Relaxed structures from a DFT study of AlMe2Cl adsorbed on bare Ag(111)

They can include metastable forms and reference structures, such as a clean host or a free molecule. Learned potentials proposed many of the starting structures, and made any amorphous part.

A slab (Ag64AlC2ClH6), relaxed in r2SCAN+rVV10 with the first 32 atoms held:
74
Lattice="11.5303 0 0 -5.7651 9.9855 0 0 0 28" pbc="T T F"
Ag 0 1.664 5
Ag 2.883 1.664 5
Ag 5.765 1.664 5
Ag 8.648 1.664 5
Ag -1.441 4.161 5
Ag 1.441 4.161 5
Ag 4.324 4.161 5
Ag 7.206 4.161 5
Ag -2.883 6.657 5
Ag 0 6.657 5
Ag 2.883 6.657 5
Ag 5.765 6.657 5
Ag -4.324 9.153 5
Ag -1.441 9.153 5
Ag 1.441 9.153 5
Ag 4.324 9.153 5
Ag 1.441 0.832 7.354
Ag 4.324 0.832 7.354
Ag 7.206 0.832 7.354
Ag 10.089 0.832 7.354
Ag 0 3.329 7.354
Ag 2.883 3.329 7.354
Ag 5.765 3.329 7.354
Ag 8.648 3.329 7.354
Ag -1.441 5.825 7.354
Ag 1.441 5.825 7.354
Ag 4.324 5.825 7.354
Ag 7.206 5.825 7.354
Ag -2.883 8.321 7.354
Ag 0 8.321 7.354
Ag 2.883 8.321 7.354
Ag 5.765 8.321 7.354
Ag 2.862 0.012 9.69
Ag 5.744 0.015 9.7
Ag 8.613 0.013 9.704
Ag 11.504 0.018 9.683
Ag 1.413 2.511 9.681
Ag 4.296 2.512 9.684
Ag 7.182 2.511 9.689
Ag 10.064 2.511 9.681
Ag -0.028 5.012 9.694
Ag 2.855 5.005 9.684
Ag 5.739 5.007 9.689
Ag 8.621 5.008 9.689
Ag -1.471 7.502 9.682
Ag 1.415 7.51 9.699
Ag 4.298 7.505 9.687
Ag 7.18 7.504 9.689
Ag -0.028 1.683 12.03
Ag 2.85 1.685 12.015
Ag 5.728 1.704 12.017
Ag 8.623 1.698 12.02
Ag -1.475 4.173 12.026
Ag 1.411 4.175 12.018
Ag 4.292 4.179 12.035
Ag 7.177 4.181 12.037
Ag -2.924 6.671 12.029
Ag -0.045 6.68 12.039
Ag 2.865 6.658 12.013
Ag 5.739 6.672 12.032
Ag -4.362 9.173 12.023
Ag -1.475 9.157 12.043
Ag 4.308 9.171 12.015
Ag 1.415 9.171 12.058
Al -0.305 8.163 14.465
H 3.856 0.255 14.733
H 0.853 5.829 14.786
Cl 1.571 9.309 14.755
H -0.906 5.665 14.914
H -2.797 8.725 14.95
C -0.06 6.325 15.124
C -1.835 9.219 15.113
H 0.015 6.422 16.216
H -1.682 9.296 16.199

A slab (Ag64AlC2ClH6), relaxed in r2SCAN+rVV10 with the first 32 atoms held:
74
Lattice="11.5303 0 0 -5.7651 9.9855 0 0 0 28" pbc="T T F"
Ag 0 1.664 5
Ag 2.883 1.664 5
Ag 5.765 1.664 5
Ag 8.648 1.664 5
Ag -1.441 4.161 5
Ag 1.441 4.161 5
Ag 4.324 4.161 5
Ag 7.206 4.161 5
Ag -2.883 6.657 5
Ag 0 6.657 5
Ag 2.883 6.657 5
Ag 5.765 6.657 5
Ag -4.324 9.153 5
Ag -1.441 9.153 5
Ag 1.441 9.153 5
Ag 4.324 9.153 5
Ag 1.441 0.832 7.354
Ag 4.324 0.832 7.354
Ag 7.206 0.832 7.354
Ag 10.089 0.832 7.354
Ag 0 3.329 7.354
Ag 2.883 3.329 7.354
Ag 5.765 3.329 7.354
Ag 8.648 3.329 7.354
Ag -1.441 5.825 7.354
Ag 1.441 5.825 7.354
Ag 4.324 5.825 7.354
Ag 7.206 5.825 7.354
Ag -2.883 8.321 7.354
Ag 0 8.321 7.354
Ag 2.883 8.321 7.354
Ag 5.765 8.321 7.354
Ag 2.856 0.015 9.687
Ag 5.741 0.014 9.682
Ag 8.62 0.015 9.685
Ag 11.5 0.014 9.682
Ag 1.415 2.512 9.691
Ag 4.298 2.513 9.687
Ag 7.177 2.516 9.694
Ag 10.062 2.517 9.7
Ag -0.031 5.005 9.7
Ag 2.856 5.012 9.682
Ag 5.74 5.007 9.685
Ag 8.629 5.004 9.698
Ag -1.472 7.506 9.694
Ag 1.415 7.506 9.685
Ag 4.298 7.504 9.687
Ag 7.182 7.505 9.685
Ag -0.023 1.668 12.017
Ag 2.856 1.68 12.034
Ag 5.729 1.679 12.022
Ag 8.61 1.664 12.018
Ag 1.426 4.179 12.018
Ag 4.289 4.178 12.018
Ag 7.173 4.193 12.043
Ag -2.927 6.671 12.043
Ag -0.018 6.691 12.017
Ag 2.854 6.676 12.03
Ag 5.724 6.681 12.027
Ag -4.355 9.175 12.018
Ag -1.472 9.178 12.022
Ag 1.407 9.173 12.034
Ag 4.293 9.169 12.03
Ag -1.473 4.179 12.055
Al 8.375 5.158 14.46
H 6.793 3.065 14.733
H -2.057 7.537 14.742
Cl -1.27 4.035 14.762
H 5.887 4.57 14.944
H -3.813 7.633 14.938
C 6.855 4.089 15.108
C -2.936 7.003 15.11
H 7.008 4.018 16.194
H -2.812 6.901 16.197

A slab (Ag64AlC2ClH6), relaxed in r2SCAN+rVV10 with the first 32 atoms held:
74
Lattice="11.5303 0 0 -5.7651 9.9855 0 0 0 28" pbc="T T F"
Ag 0 1.664 5
Ag 2.883 1.664 5
Ag 5.765 1.664 5
Ag 8.648 1.664 5
Ag -1.441 4.161 5
Ag 1.441 4.161 5
Ag 4.324 4.161 5
Ag 7.206 4.161 5
Ag -2.883 6.657 5
Ag 0 6.657 5
Ag 2.883 6.657 5
Ag 5.765 6.657 5
Ag -4.324 9.153 5
Ag -1.441 9.153 5
Ag 1.441 9.153 5
Ag 4.324 9.153 5
Ag 1.441 0.832 7.354
Ag 4.324 0.832 7.354
Ag 7.206 0.832 7.354
Ag 10.089 0.832 7.354
Ag 0 3.329 7.354
Ag 2.883 3.329 7.354
Ag 5.765 3.329 7.354
Ag 8.648 3.329 7.354
Ag -1.441 5.825 7.354
Ag 1.441 5.825 7.354
Ag 4.324 5.825 7.354
Ag 7.206 5.825 7.354
Ag -2.883 8.321 7.354
Ag 0 8.321 7.354
Ag 2.883 8.321 7.354
Ag 5.765 8.321 7.354
Ag 2.854 0.015 9.681
Ag 5.737 0.016 9.684
Ag 8.624 0.015 9.688
Ag 11.506 0.015 9.682
Ag 1.414 2.515 9.693
Ag 4.297 2.509 9.684
Ag 7.181 2.51 9.688
Ag 10.063 2.511 9.689
Ag -0.029 5.006 9.682
Ag 2.857 5.013 9.699
Ag 5.74 5.009 9.688
Ag 8.622 5.008 9.689
Ag -1.461 7.501 9.691
Ag 1.421 7.504 9.7
Ag 4.29 7.502 9.704
Ag 7.181 7.507 9.682
Ag -0.034 1.676 12.026
Ag 2.853 1.678 12.018
Ag 5.735 1.682 12.035
Ag 8.619 1.685 12.037
Ag -1.482 4.175 12.029
Ag 1.397 4.184 12.039
Ag 4.307 4.162 12.014
Ag 7.181 4.175 12.031
Ag -2.919 6.676 12.023
Ag -0.033 6.66 12.043
Ag 5.751 6.675 12.015
Ag -4.351 9.172 12.03
Ag -1.474 9.174 12.016
Ag 1.404 9.193 12.015
Ag 4.299 9.187 12.02
Ag 2.857 6.675 12.056
Al 1.144 5.678 14.462
H -0.378 7.811 14.743
H 2.208 3.29 14.758
Cl 3.049 6.772 14.752
H 0.449 3.213 14.937
H -1.332 6.333 14.935
C 1.332 3.833 15.12
C -0.351 6.782 15.111
H 1.445 3.931 16.209
H -0.205 6.839 16.199

A slab (Ag64AlC2ClH6), relaxed in r2SCAN+rVV10 with the first 32 atoms held:
74
Lattice="11.5303 0 0 -5.7651 9.9855 0 0 0 28" pbc="T T F"
Ag 0 1.664 5
Ag 2.883 1.664 5
Ag 5.765 1.664 5
Ag 8.648 1.664 5
Ag -1.441 4.161 5
Ag 1.441 4.161 5
Ag 4.324 4.161 5
Ag 7.206 4.161 5
Ag -2.883 6.657 5
Ag 0 6.657 5
Ag 2.883 6.657 5
Ag 5.765 6.657 5
Ag -4.324 9.153 5
Ag -1.441 9.153 5
Ag 1.441 9.153 5
Ag 4.324 9.153 5
Ag 1.441 0.832 7.354
Ag 4.324 0.832 7.354
Ag 7.206 0.832 7.354
Ag 10.089 0.832 7.354
Ag 0 3.329 7.354
Ag 2.883 3.329 7.354
Ag 5.765 3.329 7.354
Ag 8.648 3.329 7.354
Ag -1.441 5.825 7.354
Ag 1.441 5.825 7.354
Ag 4.324 5.825 7.354
Ag 7.206 5.825 7.354
Ag -2.883 8.321 7.354
Ag 0 8.321 7.354
Ag 2.883 8.321 7.354
Ag 5.765 8.321 7.354
Ag 2.857 0.014 9.691
Ag 5.742 0.013 9.682
Ag 8.621 0.018 9.686
Ag 11.501 0.013 9.682
Ag 1.416 2.512 9.689
Ag 4.299 2.512 9.69
Ag 7.177 2.51 9.685
Ag 10.063 2.512 9.684
Ag -0.03 5.005 9.693
Ag 2.856 5.011 9.683
Ag 5.744 5.004 9.694
Ag 8.621 5.018 9.697
Ag -1.473 7.505 9.701
Ag 1.416 7.506 9.683
Ag 4.296 7.506 9.685
Ag 7.186 7.502 9.701
Ag -0.029 1.679 12.021
Ag 2.851 1.686 12.036
Ag 5.731 1.677 12.024
Ag 8.619 1.67 12.029
Ag -1.484 4.171 12.04
Ag 1.415 4.176 12.02
Ag 4.29 4.175 12.019
Ag 7.185 4.17 12.042
Ag -0.007 6.678 12.017
Ag 2.851 6.674 12.034
Ag 5.712 6.678 12.017
Ag -4.36 9.186 12.015
Ag -1.463 9.184 12.021
Ag 1.411 9.173 12.032
Ag 4.29 9.173 12.027
Ag -2.915 6.675 12.054
Al 8.619 4.713 14.461
H -0.303 4.486 14.745
Cl -2.935 6.911 14.749
H 6.02 4.424 14.761
H -1.091 2.912 14.937
H 6.843 2.867 14.936
C 6.932 3.941 15.119
C -1.203 3.985 15.113
H -1.23 4.14 16.201
H 6.963 4.087 16.209

The free adsorbate (AlC2ClH6), relaxed in r2SCAN+rVV10:
10
AlC2ClH6
Al 0.505 0.267 -0.082
C 0.53 -1.669 -0.151
H 1.097 -2.076 0.691
H 1.032 -2.025 -1.055
H -0.467 -2.111 -0.121
C -1.032 1.404 0.223
H -1.957 0.844 0.371
H -1.185 2.086 -0.619
H -0.88 2.038 1.101
Cl 2.357 1.243 -0.358

A slab (Ag64AlC2ClH6), relaxed in rev-vdW-DF2 with the first 32 atoms held:
74
Lattice="11.6167 0 0 -5.8084 10.0604 0 0 0 28.21" pbc="T T F"
Ag 0 1.676 5.037
Ag 2.905 1.676 5.037
Ag 5.808 1.676 5.037
Ag 8.713 1.676 5.037
Ag -1.452 4.192 5.037
Ag 1.452 4.192 5.037
Ag 4.356 4.192 5.037
Ag 7.26 4.192 5.037
Ag -2.905 6.707 5.037
Ag 0 6.707 5.037
Ag 2.905 6.707 5.037
Ag 5.808 6.707 5.037
Ag -4.356 9.222 5.037
Ag -1.452 9.222 5.037
Ag 1.452 9.222 5.037
Ag 4.356 9.222 5.037
Ag 1.452 0.838 7.409
Ag 4.356 0.838 7.409
Ag 7.26 0.838 7.409
Ag 10.165 0.838 7.409
Ag 0 3.354 7.409
Ag 2.905 3.354 7.409
Ag 5.808 3.354 7.409
Ag 8.713 3.354 7.409
Ag -1.452 5.869 7.409
Ag 1.452 5.869 7.409
Ag 4.356 5.869 7.409
Ag 7.26 5.869 7.409
Ag -2.905 8.383 7.409
Ag 0 8.383 7.409
Ag 2.905 8.383 7.409
Ag 5.808 8.383 7.409
Ag 2.878 0.015 9.755
Ag 5.782 0.015 9.756
Ag 8.69 0.015 9.76
Ag 11.594 0.015 9.754
Ag 1.426 2.534 9.765
Ag 4.331 2.528 9.756
Ag 7.236 2.529 9.761
Ag 10.139 2.53 9.761
Ag -0.027 5.043 9.753
Ag 5.785 5.046 9.76
Ag 8.688 5.045 9.76
Ag 2.879 5.052 9.773
Ag -1.47 7.557 9.762
Ag 1.433 7.558 9.774
Ag 4.323 7.557 9.777
Ag 7.236 7.563 9.755
Ag -0.031 1.689 12.117
Ag 2.876 1.693 12.11
Ag 5.78 1.694 12.127
Ag 8.686 1.697 12.129
Ag -1.489 4.206 12.12
Ag 1.407 4.219 12.131
Ag 4.34 4.193 12.105
Ag 7.237 4.206 12.124
Ag -2.937 6.725 12.114
Ag -0.029 6.705 12.135
Ag 5.797 6.724 12.106
Ag -4.38 9.241 12.123
Ag -1.48 9.24 12.108
Ag 1.417 9.259 12.106
Ag 4.334 9.256 12.11
Ag 2.884 6.726 12.155
Al 1.062 5.667 14.627
H 2.151 3.279 14.92
Cl 2.981 6.774 14.868
H -0.454 7.816 14.903
H 0.378 3.194 15.106
H -1.419 6.328 15.103
C 1.266 3.818 15.289
C -0.432 6.783 15.279
H 1.383 3.924 16.385
H -0.278 6.84 16.374

A slab (Ag64AlC2ClH6), relaxed in vdW-DF2 with the first 32 atoms held:
74
Lattice="12.2405 0 0 -6.1203 10.6006 0 0 0 29.7248" pbc="T T F"
Ag 0 1.767 5.308
Ag 3.061 1.767 5.308
Ag 6.12 1.767 5.308
Ag 9.181 1.767 5.308
Ag -1.53 4.417 5.308
Ag 1.53 4.417 5.308
Ag 4.59 4.417 5.308
Ag 7.65 4.417 5.308
Ag -3.061 7.067 5.308
Ag 0 7.067 5.308
Ag 3.061 7.067 5.308
Ag 6.12 7.067 5.308
Ag -4.59 9.717 5.308
Ag -1.53 9.717 5.308
Ag 1.53 9.717 5.308
Ag 4.59 9.717 5.308
Ag 1.53 0.883 7.807
Ag 4.59 0.883 7.807
Ag 7.65 0.883 7.807
Ag 10.71 0.883 7.807
Ag 0 3.534 7.807
Ag 3.061 3.534 7.807
Ag 6.12 3.534 7.807
Ag 9.181 3.534 7.807
Ag -1.53 6.184 7.807
Ag 1.53 6.184 7.807
Ag 4.59 6.184 7.807
Ag 7.65 6.184 7.807
Ag -3.061 8.834 7.807
Ag 0 8.834 7.807
Ag 3.061 8.834 7.807
Ag 6.12 8.834 7.807
Ag 3.05 0.003 10.291
Ag 6.108 0.005 10.283
Ag 9.173 0.006 10.287
Ag 12.234 0.002 10.287
Ag 1.521 2.649 10.284
Ag 4.581 2.652 10.287
Ag 7.641 2.655 10.29
Ag 10.701 2.654 10.291
Ag -0.013 5.305 10.282
Ag 3.053 5.311 10.3
Ag 6.114 5.304 10.29
Ag 9.169 5.306 10.289
Ag -1.537 7.953 10.285
Ag 1.522 7.951 10.298
Ag 4.576 7.953 10.308
Ag 7.643 7.955 10.289
Ag -0.007 1.766 12.798
Ag 3.055 1.766 12.802
Ag 6.114 1.768 12.804
Ag 9.173 1.77 12.807
Ag -1.546 4.417 12.79
Ag 1.518 4.403 12.765
Ag 4.593 4.407 12.789
Ag 7.646 4.418 12.806
Ag -3.062 7.068 12.803
Ag -0.007 7.058 12.822
Ag 3.055 7.07 12.815
Ag 6.126 7.068 12.791
Ag -4.593 9.717 12.804
Ag -1.539 9.718 12.789
Ag 1.518 9.735 12.772
Ag 4.589 9.73 12.793
H 0.637 4.319 15.878
Cl 2.863 7.088 15.939
H 0.183 9.443 15.909
H -1.012 4.952 16.022
Al 0.683 6.904 16.026
H -1.326 8.53 16.078
C 0.021 5.082 16.36
C -0.28 8.58 16.393
H 0.042 4.887 17.439
H -0.268 8.763 17.475
